Relaxed point defects in Hg3Ga2S6 (P21)

Each is one defect in a periodic cell, named by the atoms that it adds and removes. Nearby atoms may have rearranged, and its site needn't be the most stable one. Unless it was free, the lattice is the bulk crystal's, which may come from another functional.

S in place of one Hg atom (Ga12Hg17S37, charge +2), loosely relaxed in r2SCAN:
66
Lattice="-7.9417 -6.4465 0.0016 2.3519 -6.4465 -10.2119 5.5898 -6.4465 10.2102" pbc="T T T"
S -2.676 -10.263 -9.869
Hg -3.269 -9.488 -7.53
S 1.495 -7.321 -7.511
S -2.816 -13.542 -7.123
Ga -4.788 -12.791 -6.212
S -5.027 -10.558 -6.249
Hg -0.373 -6.235 -6.131
S -0.884 -12.908 -5.86
S -0.79 -10.889 -5.895
Hg 2.745 -9.585 -4.145
S 2.766 -7.053 -4.1
Hg -5.179 -9.347 -4.013
S -0.858 -13.521 -3.926
S -0.558 -7.565 -3.946
Ga -0.869 -9.795 -3.75
Hg -2.711 -6.59 -3.315
S 5.169 -10.256 -3.129
S -2.882 -10.267 -2.874
Hg -3.304 -12.761 -2.707
S 0.939 -4.065 -2.672
S 0.945 -10.634 -2.649
S 0.877 -7.329 -0.768
S 0.808 -13.771 -0.725
Hg -2.632 -3.117 -0.684
Ga 0.912 -16.078 -0.636
Hg 5.137 -9.768 -0.648
Ga 0.958 -9.628 -0.572
S -7.045 -7.332 -0.597
S 5.161 -13.464 -0.538
S -2.754 -7.015 -0.539
Ga 0.969 -3.208 -0.535
S -2.836 -13.57 -0.379
Hg -2.818 -9.566 -0.362
Hg 2.874 -12.809 0.458
S 2.898 -10.244 0.5
Hg -4.971 -6.421 0.504
Ga 7.082 -12.861 0.576
Ga -0.858 -12.84 0.56
S -5.069 -10.305 0.566
Ga -0.804 -6.437 0.572
S -0.754 -16.995 0.651
S -0.748 -10.549 0.668
Hg 2.763 -6.473 0.68
S -0.762 -4.114 0.664
S -0.772 -7.378 2.599
S -0.845 -13.734 2.681
S 2.858 -13.51 2.971
S 2.866 -7.037 3.134
Hg 2.881 -9.701 3.288
Hg -5.122 -9.977 3.365
S 0.618 -10.509 3.724
S 0.508 -4.076 3.738
Ga 0.872 -12.751 3.894
Ga 0.769 -6.354 3.869
S -2.797 -10.102 4.04
Hg -2.684 -12.715 4.135
S 5.146 -10.183 4.117
Hg 0.552 -9.458 6.014
S 0.552 -13.314 6.088
S 0.464 -6.927 6.083
Ga -3.163 -9.552 6.206
Ga 4.809 -9.558 6.299
S 5.059 -7.285 6.465
Hg 2.765 -6.585 6.799
S 2.831 -10.363 7.125
S -1.434 -10.389 7.42

S in place of one Hg atom (Ga12Hg17S37, charge +1, atomic moments summing to 0.7 μB), loosely relaxed in r2SCAN:
66
Lattice="-7.9417 -6.4465 0.0016 2.3519 -6.4465 -10.2119 5.5898 -6.4465 10.2102" pbc="T T T"
S -2.675 -10.306 -9.878
S 1.393 -7.365 -7.557
Hg -3.27 -9.561 -7.535
S -2.836 -13.539 -7.199
Ga -4.794 -12.894 -6.335
S -5.05 -10.631 -6.286
Hg -0.388 -6.24 -6.122
S -0.715 -10.864 -5.78
S -0.453 -12.853 -5.561
Hg 2.762 -9.611 -4.157
S 2.768 -7.078 -4.174
Hg -5.127 -9.423 -4.057
S -0.561 -7.512 -3.914
S -0.741 -13.527 -3.652
Ga -0.822 -9.746 -3.724
Hg -2.739 -6.586 -3.28
S 5.159 -10.263 -3.082
Hg -3.216 -12.812 -2.897
S -2.849 -10.282 -2.883
S 0.929 -4.071 -2.703
S 0.971 -10.607 -2.602
S 0.885 -7.33 -0.783
S -7.098 -7.337 -0.663
Hg -2.665 -3.133 -0.692
Ga 0.914 -16.101 -0.617
S 0.826 -13.791 -0.647
S 5.114 -13.473 -0.576
Hg 5.123 -9.707 -0.607
S -2.788 -7.003 -0.554
Ga 0.948 -3.198 -0.576
Ga 0.955 -9.619 -0.53
S -2.84 -13.529 -0.429
Hg -2.822 -9.552 -0.399
Ga 7.041 -12.898 0.543
Hg 2.892 -12.823 0.529
S -5.085 -10.299 0.525
S 2.891 -10.25 0.54
Ga -0.819 -6.434 0.531
S -0.767 -17.028 0.645
Ga -0.877 -12.847 0.576
Hg -5.034 -6.502 0.588
S -0.771 -4.112 0.636
S -0.77 -10.549 0.679
Hg 2.771 -6.454 0.655
S -0.756 -7.385 2.542
S -0.892 -13.713 2.708
S 2.84 -13.565 3.011
S 2.885 -7.028 3.106
Hg -5.181 -9.683 3.243
Hg 2.855 -9.674 3.287
S 0.611 -10.535 3.748
S 0.518 -4.096 3.736
Ga 0.784 -6.357 3.82
Ga 0.861 -12.779 3.912
Hg -2.721 -12.57 4.13
S 5.128 -10.192 4.095
S -2.853 -10.024 4.086
Hg 0.512 -9.464 6.033
S 0.475 -6.936 6.04
S 0.542 -13.37 6.095
Ga 4.809 -9.551 6.27
Ga -3.185 -9.506 6.26
S 5.053 -7.281 6.418
Hg 2.766 -6.571 6.782
S 2.827 -10.351 7.102
S -1.45 -10.416 7.442

S in place of one Ga atom (Ga11Hg18S37, charge +3), relaxed in r2SCAN:
66
Lattice="-7.9417 -6.4465 0.0016 2.3519 -6.4465 -10.2119 5.5898 -6.4465 10.2102" pbc="T T T"
S -2.725 -10.267 -9.809
S 1.582 -7.186 -7.393
Hg -2.664 -9.735 -7.266
S -3.025 -13.466 -7.143
S -4.895 -10.78 -6.395
S -4.722 -12.779 -6.335
S -0.513 -10.181 -6.103
Hg -0.253 -12.658 -6.01
Hg -0.682 -6.168 -5.901
S 2.947 -6.998 -4.481
Hg 2.749 -9.998 -4.044
Ga -0.889 -9.547 -3.947
S -0.637 -13.791 -3.837
Hg -5.311 -9.253 -3.771
S -0.543 -7.328 -3.723
S 5.12 -10.364 -3.057
S -2.907 -10.245 -3.078
Hg -2.777 -6.443 -3.129
Hg -2.683 -12.753 -3.008
S 0.782 -10.536 -2.657
S 0.879 -4.139 -2.681
S 0.801 -13.775 -0.695
Hg -2.735 -3.115 -0.673
Ga 0.877 -16.073 -0.604
Hg 5.097 -9.701 -0.6
S -7.147 -7.392 -0.645
S 0.798 -7.338 -0.636
S -2.89 -13.534 -0.499
Hg -2.867 -9.706 -0.544
Ga 0.888 -9.639 -0.523
S -2.858 -7.094 -0.477
Ga 0.911 -3.267 -0.516
S 5.135 -13.474 -0.425
Hg -5.12 -6.367 0.358
Ga -0.92 -12.892 0.543
Hg 2.816 -12.822 0.507
S 2.842 -10.264 0.498
Ga 7.079 -12.82 0.553
S -5.101 -10.271 0.559
Ga -0.923 -6.432 0.582
Hg 2.794 -6.404 0.626
S -0.801 -16.977 0.682
S -0.841 -10.586 0.658
S -0.843 -4.129 0.676
S -0.876 -13.784 2.673
S -0.933 -7.354 2.684
S 2.825 -13.582 2.989
S 2.828 -7.068 3.083
Hg 2.848 -9.695 3.249
Hg -5.097 -10.057 3.456
S 0.599 -10.534 3.724
S 0.526 -4.103 3.722
Ga 0.857 -12.785 3.845
Ga 0.802 -6.396 3.879
Hg -2.677 -12.731 4.136
S -2.799 -10.163 4.08
S 5.142 -10.158 4.088
Hg 0.336 -9.531 6.034
S 0.56 -13.312 6.057
S 0.459 -6.97 6.08
Ga -3.208 -9.59 6.271
Ga 4.773 -9.547 6.272
S 5.057 -7.294 6.458
Hg 2.758 -6.647 6.8
S 2.768 -10.267 7.116
S -1.491 -10.54 7.504

S in place of one Ga atom (Ga11Hg18S37, charge +1), loosely relaxed in r2SCAN:
66
Lattice="-7.9417 -6.4465 0.0016 2.3519 -6.4465 -10.2119 5.5898 -6.4465 10.2102" pbc="T T T"
S -2.762 -10.364 -9.76
S 1.157 -7.271 -7.466
Hg -2.635 -9.849 -7.227
S -2.363 -13.532 -7.102
S -4.844 -12.74 -6.307
S -4.964 -10.73 -6.263
Hg -0.158 -12.748 -6.079
S -0.478 -10.205 -6.069
Hg -0.678 -6.222 -6.028
S 2.766 -6.926 -4.352
Hg 2.772 -9.708 -4.177
Ga -0.865 -9.527 -3.937
S -0.576 -13.749 -3.754
Hg -5.205 -9.386 -3.809
S -0.628 -7.287 -3.741
Hg -2.816 -12.897 -3.353
Hg -2.887 -6.47 -3.228
S -2.854 -10.311 -3.075
S 5.119 -10.289 -3.06
S 0.878 -10.478 -2.713
S 0.85 -4.097 -2.649
S 0.857 -7.336 -0.682
Ga 0.876 -16.112 -0.558
S 0.808 -13.809 -0.642
S -2.869 -13.5 -0.595
Hg 5.088 -9.657 -0.581
Hg -2.849 -9.63 -0.571
Ga 0.928 -9.64 -0.564
Hg -2.84 -3.182 -0.61
S 5.059 -13.496 -0.52
S -7.147 -7.346 -0.543
S -2.843 -7.053 -0.532
Ga 0.881 -3.209 -0.51
Ga -0.944 -12.894 0.526
S -5.098 -10.289 0.494
S 2.846 -10.293 0.511
Ga -0.895 -6.448 0.525
Hg 2.827 -12.88 0.594
Ga 6.955 -12.879 0.607
S -0.817 -10.583 0.607
Hg 2.872 -6.437 0.594
S -0.833 -17.017 0.694
Hg -5.084 -6.577 0.727
S -0.857 -4.139 0.66
S -0.746 -7.33 2.64
S -0.958 -13.768 2.662
S 2.717 -13.65 3.039
S 2.899 -7.106 3.044
Hg -5.014 -9.627 3.244
Hg 2.823 -9.75 3.286
S 0.573 -10.557 3.748
S 0.668 -4.054 3.681
Ga 0.764 -12.82 3.871
Ga 0.928 -6.315 3.858
S 5.106 -10.163 4.142
Hg -2.766 -12.721 4.173
S -2.776 -10.209 4.153
S 0.49 -6.934 6.028
S 0.447 -13.38 6.074
Hg 0.368 -9.482 6.051
Ga -3.174 -9.556 6.296
Ga 4.734 -9.542 6.311
S 5.023 -7.298 6.501
Hg 2.746 -6.541 6.885
S 2.737 -10.28 7.142
S -1.458 -10.523 7.527

S in place of one Ga atom (Ga11Hg18S37, charge +2, atomic moments summing to 0.7 μB), loosely relaxed in r2SCAN:
66
Lattice="-7.9417 -6.4465 0.0016 2.3519 -6.4465 -10.2119 5.5898 -6.4465 10.2102" pbc="T T T"
S -2.765 -10.296 -9.734
S 1.163 -7.476 -7.683
Hg -2.669 -9.576 -7.23
S -2.83 -13.434 -7.029
S -4.842 -10.748 -6.307
S -4.585 -12.783 -6.195
S -0.518 -10.155 -6.085
Hg -0.324 -6.209 -6.128
Hg -0.259 -12.625 -5.976
S 3.101 -6.958 -4.282
Hg 2.826 -9.845 -4.068
Ga -0.835 -9.464 -3.939
Hg -5.188 -9.396 -3.862
S -0.555 -13.777 -3.792
S -0.527 -7.231 -3.796
Hg -2.803 -6.481 -3.393
S 5.157 -10.329 -3.04
S -2.823 -10.211 -3.04
Hg -2.606 -12.732 -2.916
S 0.85 -10.468 -2.688
S 0.89 -4.132 -2.697
S 0.767 -13.812 -0.653
S 0.77 -7.334 -0.659
Hg -2.846 -3.181 -0.67
Ga 0.852 -16.113 -0.561
S 4.993 -13.496 -0.62
Hg 5.073 -9.696 -0.562
S -7.188 -7.375 -0.638
Ga 0.892 -3.238 -0.558
S -2.908 -13.523 -0.454
Hg -2.864 -9.606 -0.515
Ga 0.907 -9.629 -0.534
S -2.908 -7.035 -0.527
Ga 6.903 -12.902 0.496
S -5.118 -10.262 0.528
S 2.829 -10.274 0.526
Hg -5.171 -6.433 0.493
Ga -0.971 -6.425 0.544
Ga -0.934 -12.887 0.567
Hg 2.788 -12.855 0.552
S -0.835 -10.58 0.629
Hg 2.747 -6.39 0.623
S -0.869 -4.124 0.616
S -0.842 -17.051 0.691
S -0.921 -13.792 2.68
S -0.942 -7.311 2.667
S 2.793 -13.49 3.042
S 2.813 -7.128 3.054
Hg 2.858 -9.828 3.333
Hg -5.066 -10.049 3.422
S 0.554 -4.076 3.708
S 0.573 -10.54 3.762
Ga 0.787 -12.798 3.875
Ga 0.813 -6.378 3.853
Hg -2.754 -12.776 4.134
S -2.782 -10.196 4.099
S 5.164 -10.15 4.106
S 0.464 -6.945 6.048
S 0.488 -13.387 6.07
Hg 0.391 -9.5 6.084
Ga -3.163 -9.575 6.288
Ga 4.778 -9.559 6.28
S 5.043 -7.304 6.462
Hg 2.749 -6.616 6.821
S 2.774 -10.304 7.094
S -1.458 -10.545 7.525

Hg in place of one S atom (Ga12Hg19S35, charge +2), relaxed in r2SCAN:
66
Lattice="-7.9417 -6.4465 0.0016 2.3519 -6.4465 -10.2119 5.5898 -6.4465 10.2102" pbc="T T T"
S -2.712 -10.321 -9.771
S 1.427 -7.318 -7.528
S -2.799 -13.577 -7.091
Hg -2.74 -9.811 -7.14
S -5.059 -10.551 -6.54
Ga -4.796 -12.798 -6.312
Hg -0.5 -6.35 -6.156
Hg -0.433 -12.696 -6.052
S -0.518 -10.166 -6.103
Hg -4.656 -9.398 -4.408
Hg 2.758 -9.495 -4.123
S 2.791 -6.906 -4.102
Ga -0.814 -9.554 -3.922
S -0.582 -7.269 -3.774
S -0.554 -13.742 -3.736
Hg -2.846 -13.098 -3.363
Hg -2.859 -6.56 -3.293
S 5.141 -10.286 -3.079
S -2.762 -10.364 -3.005
S 0.906 -10.504 -2.706
Hg 0.981 -4.527 -2.652
Ga 0.918 -16.111 -0.577
S 0.813 -13.805 -0.644
Ga 0.904 -9.659 -0.575
Hg -2.809 -9.599 -0.554
Hg 5.154 -9.626 -0.612
S -7.099 -7.401 -0.611
S 0.825 -7.33 -0.6
Hg -2.83 -3.1 -0.625
S -2.85 -13.496 -0.524
S 5.077 -13.462 -0.518
S -2.852 -7.039 -0.511
Ga 0.948 -3.16 -0.16
S 2.867 -10.288 0.447
S -0.799 -17.038 0.637
Ga -0.92 -12.889 0.567
Hg 2.81 -12.882 0.609
Ga 7.018 -12.89 0.561
S -5.031 -10.356 0.572
Ga -0.93 -6.49 0.622
S -0.803 -10.573 0.66
Hg 2.909 -6.554 0.68
Hg -5.051 -6.467 0.69
S -0.882 -4.159 0.661
S -0.917 -13.761 2.699
S -0.918 -7.313 2.748
S 2.763 -13.57 3.06
Hg 2.762 -9.754 3.068
S 2.804 -7.097 3.139
Hg -5.098 -9.837 3.409
S 0.553 -10.539 3.796
S 0.55 -4.065 3.763
Ga 0.789 -12.783 3.925
S 5.064 -10.225 4.001
Ga 0.8 -6.328 3.954
Hg -2.745 -12.685 4.108
S -2.803 -10.166 4.126
Ga 4.42 -9.433 5.964
S 0.445 -13.438 6.125
Hg 0.392 -9.458 6.074
S 0.486 -6.944 6.135
Ga -3.141 -9.557 6.312
S 5.011 -7.357 6.431
Hg 2.762 -6.459 6.962
S 2.772 -10.346 7.147
S -1.433 -10.548 7.515

Hg in place of one S atom (Ga12Hg19S35, charge -2), loosely relaxed in r2SCAN:
66
Lattice="-7.9417 -6.4465 0.0016 2.3519 -6.4465 -10.2119 5.5898 -6.4465 10.2102" pbc="T T T"
Hg -0.138 -9.314 -8.837
S 1.349 -7.156 -7.598
Hg -2.654 -10.264 -7.368
S -2.903 -13.788 -7
S -4.965 -10.607 -6.426
Ga -4.82 -12.866 -6.223
Hg -0.542 -12.879 -6.166
Hg -0.726 -6.396 -6.141
S -0.521 -10.338 -5.937
Hg -5.089 -9.499 -4.178
Hg 2.718 -9.533 -4.085
S 2.717 -6.985 -4.044
S -0.635 -13.808 -3.796
Ga -0.897 -9.613 -3.831
S -0.651 -7.361 -3.796
Hg -2.907 -13.057 -3.303
S 5.101 -10.313 -3.142
Hg -2.826 -6.36 -3.081
S -2.848 -10.38 -2.976
S 0.94 -4.047 -2.742
S 0.869 -10.56 -2.643
Ga 0.913 -15.948 -0.93
S 0.734 -13.608 -0.741
Hg 5.186 -9.681 -0.656
S 0.833 -7.406 -0.679
S 5.156 -13.252 -0.631
Hg -2.788 -9.483 -0.57
S -7.013 -7.318 -0.589
Ga 1.008 -3.159 -0.639
S -2.887 -13.508 -0.516
Ga 0.935 -9.691 -0.535
S -2.896 -6.959 -0.438
Hg 3.294 -16.055 -0.202
Ga 7.092 -12.75 0.428
S -4.991 -10.265 0.445
S -0.632 -16.886 0.527
Hg 2.895 -12.877 0.511
Ga -0.967 -12.835 0.543
S 2.905 -10.255 0.493
Ga -0.895 -6.482 0.513
Hg 2.814 -6.386 0.556
S -0.815 -10.535 0.681
S -0.399 -4.292 0.716
Hg -5.222 -5.844 0.883
S -0.926 -13.759 2.654
S -0.948 -7.364 2.659
S 2.713 -13.755 2.924
S 2.748 -7.084 3.031
Hg -5.244 -9.936 3.194
Hg 2.839 -9.713 3.187
S 0.606 -10.601 3.743
Ga 0.848 -12.855 3.876
Ga 0.74 -6.427 3.932
S 0.456 -4.169 3.854
S -2.915 -10.25 3.953
Hg -2.763 -12.776 4.137
S 5.044 -10.288 4.161
S 0.552 -13.436 6.059
Hg 0.649 -9.675 6.115
Ga -3.241 -9.591 6.111
S 0.46 -7.094 6.085
Ga 4.697 -9.619 6.328
S 4.984 -7.357 6.404
Hg 2.712 -6.559 6.96
S -1.53 -10.56 7.268
S 2.81 -10.258 7.431

Hg in place of one S atom (Ga12Hg19S35, charge -4), loosely relaxed in r2SCAN:
66
Lattice="-7.9417 -6.4465 0.0016 2.3519 -6.4465 -10.2119 5.5898 -6.4465 10.2102" pbc="T T T"
Hg -2.906 -9.665 -7.835
S 1.45 -7.278 -7.521
S -2.857 -13.645 -7.072
S -5.017 -10.583 -6.419
Ga -4.772 -12.795 -6.214
Hg -0.571 -12.578 -6.206
S -0.671 -10.118 -6.113
Hg -0.362 -6.282 -6.029
Hg -4.926 -9.324 -4.33
Ga -0.857 -9.579 -3.95
Hg 2.754 -9.521 -4.01
S 2.803 -6.977 -4.034
S -0.631 -13.77 -3.9
S -0.557 -7.34 -3.729
Hg -2.843 -12.991 -3.206
S 5.076 -10.297 -3.063
Hg -2.741 -6.33 -3.129
S -2.799 -10.331 -3.007
S 1.046 -4.055 -2.852
S 0.847 -10.581 -2.687
Ga 0.68 -16.018 -0.966
S 0.64 -13.689 -0.715
Ga 1.05 -3.24 -0.734
Hg -2.655 -9.448 -0.617
S 0.963 -7.525 -0.605
S -7.122 -7.436 -0.634
Hg 4.958 -9.902 -0.46
Ga 0.989 -9.822 -0.52
S -2.876 -13.619 -0.445
S 5.083 -13.289 -0.435
S -2.727 -6.957 -0.422
Hg -2.405 -3.57 0.25
S -4.916 -10.256 0.369
Ga 7.075 -12.887 0.516
S -0.729 -16.983 0.566
Ga -0.986 -12.889 0.619
S 2.792 -10.592 0.577
Ga -0.737 -6.615 0.595
Hg 2.905 -6.362 0.649
S -0.812 -10.584 0.704
Hg -5.238 -5.817 0.797
S -0.124 -4.421 0.823
Hg 2.791 -13.681 0.857
S -0.902 -13.668 2.794
S -0.957 -7.341 2.771
Hg -5.391 -9.74 2.998
S 2.717 -7.156 3.066
Hg 2.76 -9.931 3.343
S 2.746 -13.252 3.42
S 0.429 -10.371 3.926
S -3.061 -10.192 3.866
S 0.463 -4.161 3.919
S 5.128 -10.148 3.965
Ga 0.777 -6.409 4.008
Hg -2.925 -12.683 4.117
Ga 0.72 -12.605 4.111
Ga -3.379 -9.53 6.014
Ga 4.882 -9.559 6.163
S 0.535 -6.986 6.194
S 0.497 -13.332 6.291
Hg 0.514 -9.546 6.399
S 5.033 -7.299 6.376
S -1.75 -10.584 7.183
S 2.976 -10.232 7.17
Hg 2.8 -6.605 7.206
Hg 0.736 -9.862 9.586

Hg in place of one S atom (Ga12Hg19S35, charge +1, atomic moments summing to 0.6 μB), relaxed in r2SCAN:
66
Lattice="-7.9417 -6.4465 0.0016 2.3519 -6.4465 -10.2119 5.5898 -6.4465 10.2102" pbc="T T T"
S -2.685 -10.334 -9.778
S 1.427 -7.333 -7.505
Hg -2.765 -9.794 -7.169
S -2.798 -13.549 -7.079
S -5.078 -10.55 -6.537
Ga -4.803 -12.797 -6.299
Hg -0.498 -6.288 -6.172
S -0.551 -10.162 -6.104
Hg -0.437 -12.688 -6.038
Hg -4.653 -9.378 -4.423
Hg 2.778 -9.48 -4.085
S 2.785 -6.883 -4.083
Ga -0.844 -9.522 -3.931
S -0.603 -7.247 -3.803
S -0.565 -13.743 -3.721
Hg -2.851 -13.075 -3.338
Hg -2.86 -6.461 -3.244
S 5.145 -10.323 -3.063
S -2.779 -10.342 -2.988
S 0.877 -10.479 -2.723
Hg 0.881 -4.357 -2.741
Ga 0.931 -16.133 -0.563
S 0.818 -13.826 -0.622
Ga 0.906 -9.647 -0.59
Hg 5.159 -9.646 -0.602
S -7.092 -7.452 -0.596
S 0.82 -7.322 -0.59
Hg -2.747 -3.178 -0.632
S -2.852 -13.513 -0.516
S 5.098 -13.51 -0.516
Hg -2.838 -9.617 -0.516
S -2.852 -7.043 -0.495
Ga 1.043 -3.307 -0.321
S 2.856 -10.288 0.426
S -0.789 -17.073 0.634
Ga -0.919 -12.894 0.565
Hg 2.845 -12.876 0.593
Ga 7.045 -12.94 0.564
S -0.79 -10.579 0.644
Ga -0.934 -6.46 0.634
S -4.961 -10.331 0.722
Hg -5.097 -6.496 0.664
Hg 2.901 -6.496 0.677
S -0.834 -4.155 0.726
S -0.935 -13.748 2.699
S -0.93 -7.306 2.761
S 2.746 -13.563 3.051
Hg 2.668 -9.75 3.087
S 2.776 -7.092 3.136
Hg -5.112 -9.794 3.428
S 0.481 -10.543 3.806
S 4.993 -10.205 3.804
S 0.538 -4.052 3.804
Ga 0.777 -12.781 3.925
Ga 0.789 -6.316 3.967
Hg -2.779 -12.682 4.127
S -2.816 -10.16 4.151
Ga 4.657 -9.592 5.943
S 0.458 -13.427 6.128
Hg 0.416 -9.458 6.102
S 0.484 -6.931 6.151
Ga -3.15 -9.562 6.331
S 5.03 -7.406 6.387
Hg 2.795 -6.554 6.932
S 2.79 -10.29 7.09
S -1.435 -10.547 7.525

Hg in place of one S atom (Ga12Hg19S35, charge -1, atomic moments summing to 0.6 μB), relaxed in r2SCAN:
66
Lattice="-7.9417 -6.4465 0.0016 2.3519 -6.4465 -10.2119 5.5898 -6.4465 10.2102" pbc="T T T"
Hg -0.303 -9.611 -8.851
S 1.386 -7.191 -7.578
Hg -2.598 -9.84 -7.308
S -2.801 -13.632 -7.091
S -4.85 -10.527 -6.569
Ga -4.77 -12.796 -6.333
Hg -0.434 -12.732 -6.071
Hg -0.559 -6.359 -6.068
S -0.45 -10.243 -5.84
Hg -5.118 -9.479 -4.28
S 2.744 -6.937 -4.165
Hg 2.695 -9.496 -4.127
S -0.67 -13.807 -3.783
Ga -0.859 -9.564 -3.746
S -0.622 -7.305 -3.722
Hg -2.915 -12.97 -3.349
Hg -2.85 -6.366 -3.201
S 5.049 -10.328 -3.127
S -2.862 -10.332 -3.012
S 0.963 -4.035 -2.777
S 0.91 -10.534 -2.602
Ga 0.756 -16.015 -0.927
S 0.763 -13.706 -0.684
Hg 5.086 -9.61 -0.676
Ga 1.018 -3.148 -0.679
Hg -2.764 -9.625 -0.565
S 0.898 -7.4 -0.63
S -7.061 -7.316 -0.637
S 5.125 -13.63 -0.534
S -2.864 -13.472 -0.524
Ga 0.981 -9.69 -0.491
S -2.771 -7.069 -0.512
Ga 7.031 -12.845 0.444
S -5.019 -10.265 0.438
S -0.765 -16.976 0.509
Hg 2.934 -12.923 0.51
S 2.921 -10.307 0.548
Ga -0.842 -6.498 0.545
Ga -0.943 -12.867 0.578
Hg 2.875 -6.404 0.638
S -0.513 -4.246 0.589
S -0.779 -10.566 0.7
Hg -4.983 -6.237 0.726
S -0.942 -13.744 2.7
S -0.937 -7.322 2.695
S 2.751 -13.547 3.004
Hg -5.234 -9.837 3.143
S 2.757 -7.111 3.081
Hg 2.839 -9.788 3.281
S 0.556 -10.529 3.76
S 0.486 -4.121 3.797
Ga 0.799 -12.781 3.902
S -2.937 -10.217 3.945
Ga 0.768 -6.378 3.95
Hg -2.823 -12.75 4.166
S 5.071 -10.236 4.202
S 0.497 -13.411 6.072
Ga -3.315 -9.581 6.097
Hg 0.567 -9.596 6.132
S 0.428 -7.026 6.109
Ga 4.683 -9.59 6.371
S 4.953 -7.33 6.453
Hg 2.678 -6.58 7.03
S -1.607 -10.56 7.243
S 2.754 -10.269 7.425
Hg 0.807 -10.08 9.814

Hg in place of one S atom (Ga12Hg19S35, charge -3, atomic moments summing to 0.7 μB), relaxed in r2SCAN:
66
Lattice="-7.9417 -6.4465 0.0016 2.3519 -6.4465 -10.2119 5.5898 -6.4465 10.2102" pbc="T T T"
Hg -0.134 -9.353 -8.862
S 1.343 -7.191 -7.577
Hg -2.834 -10.193 -7.524
S -2.933 -13.748 -7.03
S -5.105 -10.625 -6.351
Ga -4.846 -12.857 -6.195
Hg -0.606 -12.791 -6.182
Hg -0.725 -6.382 -6.144
S -0.605 -10.284 -5.978
Hg -5.04 -9.485 -4.147
Hg 2.731 -9.535 -4.054
S 2.745 -7.003 -4.012
Ga -0.875 -9.61 -3.858
S -0.613 -13.802 -3.831
S -0.623 -7.358 -3.798
Hg -2.877 -13.056 -3.247
S 5.116 -10.316 -3.15
Hg -2.797 -6.363 -3.069
S -2.821 -10.38 -2.971
S 0.872 -10.582 -2.651
S 0.948 -4.053 -2.732
Ga 0.967 -15.966 -0.925
S 0.741 -13.63 -0.734
S 0.827 -7.43 -0.684
S 5.159 -13.162 -0.616
Hg 5.208 -9.755 -0.636
Hg -2.779 -9.488 -0.561
S -7.032 -7.334 -0.587
Ga 1.002 -3.171 -0.629
S -2.877 -13.545 -0.508
Ga 0.929 -9.714 -0.543
S -2.871 -6.956 -0.437
Hg 3.391 -16.084 -0.345
S -4.981 -10.26 0.444
S -0.58 -16.896 0.538
Ga -0.962 -12.854 0.544
Hg 2.886 -12.891 0.531
Ga 7.107 -12.767 0.469
S 2.895 -10.25 0.495
Ga -0.872 -6.507 0.543
Hg 2.816 -6.387 0.529
S -0.808 -10.557 0.688
Hg -5.147 -5.84 0.803
S -0.34 -4.332 0.766
S -0.935 -13.75 2.67
S -0.977 -7.361 2.695
S 2.701 -13.734 2.947
S 2.71 -7.094 3.028
Hg -5.273 -9.894 3.206
Hg 2.809 -9.743 3.211
S 0.562 -10.598 3.755
Ga 0.831 -12.85 3.904
S -2.937 -10.245 3.939
S 0.439 -4.161 3.88
Ga 0.717 -6.419 3.951
Hg -2.836 -12.78 4.099
S 5.042 -10.261 4.125
S 0.56 -13.423 6.096
Hg 0.643 -9.667 6.124
Ga -3.236 -9.583 6.101
S 0.477 -7.087 6.113
Ga 4.747 -9.601 6.303
S 5.021 -7.34 6.396
Hg 2.745 -6.579 6.97
S -1.536 -10.566 7.257
S 2.847 -10.246 7.374

Hg in place of one Ga atom (Ga11Hg19S36, charge -1), loosely relaxed in r2SCAN:
66
Lattice="-7.9417 -6.4465 0.0016 2.3519 -6.4465 -10.2119 5.5898 -6.4465 10.2102" pbc="T T T"
S -2.726 -10.259 -9.715
S 1.427 -7.279 -7.516
S -2.783 -13.524 -7.126
Hg -2.762 -9.8 -6.942
S -5.035 -10.528 -6.45
Ga -4.781 -12.784 -6.305
S -0.49 -10.198 -6.11
Hg -0.44 -6.284 -6.063
Hg -0.352 -12.735 -6.05
Hg -5.158 -9.507 -4.119
Hg 2.755 -9.506 -4.148
S 2.796 -6.967 -4.136
Ga -0.835 -9.589 -3.93
S -0.629 -7.331 -3.774
S -0.599 -13.756 -3.717
Hg -2.877 -13.02 -3.289
Hg -2.907 -6.579 -3.205
S -2.818 -10.355 -3.086
S 5.127 -10.305 -3.065
S 0.903 -10.584 -2.752
S 0.91 -4.044 -2.665
S 1.031 -7.444 -0.873
S -7.125 -7.259 -0.666
Ga 0.931 -16.1 -0.568
S 0.839 -13.791 -0.633
Hg -2.886 -9.658 -0.607
Ga 0.984 -9.689 -0.627
Hg 5.083 -9.625 -0.6
S -3.011 -7.115 -0.62
Hg -2.818 -3.202 -0.634
S -2.849 -13.486 -0.504
S 5.087 -13.465 -0.51
Ga 0.896 -3.116 -0.545
Ga -0.913 -12.868 0.537
S -5.12 -10.308 0.508
S 2.875 -10.33 0.514
S -0.813 -17.003 0.627
Hg 2.865 -12.914 0.634
Ga 7.021 -12.868 0.561
S -0.79 -10.564 0.57
Hg 2.779 -6.491 0.619
Hg -5.08 -6.431 0.612
Hg -0.811 -6.387 0.582
S -0.826 -3.842 0.713
S -0.916 -13.724 2.672
S -0.866 -7.437 2.912
S 2.802 -13.564 3.085
S 2.809 -7.105 3.094
Hg -5.116 -9.747 3.231
Hg 2.837 -9.767 3.289
S 0.568 -10.54 3.752
S 0.581 -4.125 3.775
Ga 0.813 -12.795 3.902
Ga 0.819 -6.378 4.006
Hg -2.794 -12.722 4.113
S -2.852 -10.188 4.127
S 5.115 -10.188 4.118
S 0.438 -13.414 6.058
Hg 0.435 -9.495 6.067
S 0.516 -6.967 6.2
Ga -3.181 -9.555 6.302
Ga 4.778 -9.57 6.3
S 5.034 -7.314 6.431
Hg 2.797 -6.527 6.982
S 2.784 -10.325 7.123
S -1.442 -10.511 7.509
